Relaxed crystal structures

Hf2Fe3Ir (P63/mmc), relaxed in r2SCAN:
{"group": "P6_3/mmc", "cell": {"a": 4.946, "c": 8.38}, "sites": [["Hf", "4f", "1/3", "2/3", 0.0643], ["Fe", "6h", 0.8281, 0.6562, 0.25], ["Ir", "2a", 0, 0, 0]]}

Fe7Ir (Im-3m), relaxed in r2SCAN:
{"group": "Im-3m", "cell": {"a": 5.801}, "sites": [["Fe", "6b", 0, 0.5, 0.5], ["Fe", "8c", 0.25, 0.25, 0.25], ["Ir", "2a", 0, 0, 0]]}

FeIr2 (Immm), relaxed in r2SCAN:
{"group": "Immm", "cell": {"a": 2.701, "b": 3.736, "c": 8.057}, "sites": [["Fe", "2a", 0, 0, 0], ["Ir", "4i", 0, 0, 0.3344]]}

FeIr2 (Cmmm), relaxed in r2SCAN:
{"group": "Cmmm", "cell": {"a": 3.845, "b": 11.537, "c": 3.693}, "sites": [["Ir", "2a", 0, 0, 0], ["Ir", "2c", 0.5, 0, 0.5], ["Fe", "4i", 0, 0.3379, 0], ["Ir", "4j", 0, 0.1684, 0.5]]}

Fe5Ir7 (Cmmm), relaxed in r2SCAN:
{"group": "Cmmm", "cell": {"a": 5.391, "b": 15.93, "c": 3.742}, "sites": [["Fe", "2a", 0, 0, 0], ["Fe", "4f", 0.25, 0.25, 0.5], ["Fe", "4i", 0, 0.166, 0], ["Ir", "2b", 0.5, 0, 0], ["Ir", "4i", 0, 0.3269, 0], ["Ir", "8q", 0.246, 0.0867, 0.5]]}

Fe5Ir4 (I4/mmm), relaxed in r2SCAN:
{"group": "I4/mmm", "cell": {"a": 8.18, "c": 3.547}, "sites": [["Fe", "2a", 0, 0, 0], ["Fe", "8i", 0.3333, 0, 0], ["Ir", "8h", 0.3368, 0.3368, 0]]}

HfFe2 (P63/mmc), relaxed in r2SCAN:
{"group": "P6_3/mmc", "cell": {"a": 4.973, "c": 8.092}, "sites": [["Hf", "4f", "1/3", "2/3", 0.0613], ["Fe", "2a", 0, 0, 0], ["Fe", "6h", 0.8323, 0.6646, 0.25]]}

FeIr (R-3m), relaxed in r2SCAN:
{"group": "R-3m", "cell": {"a": 2.69, "c": 12.735}, "sites": [["Fe", "3a", 0, 0, 0], ["Ir", "3b", 0, 0, 0.5]]}
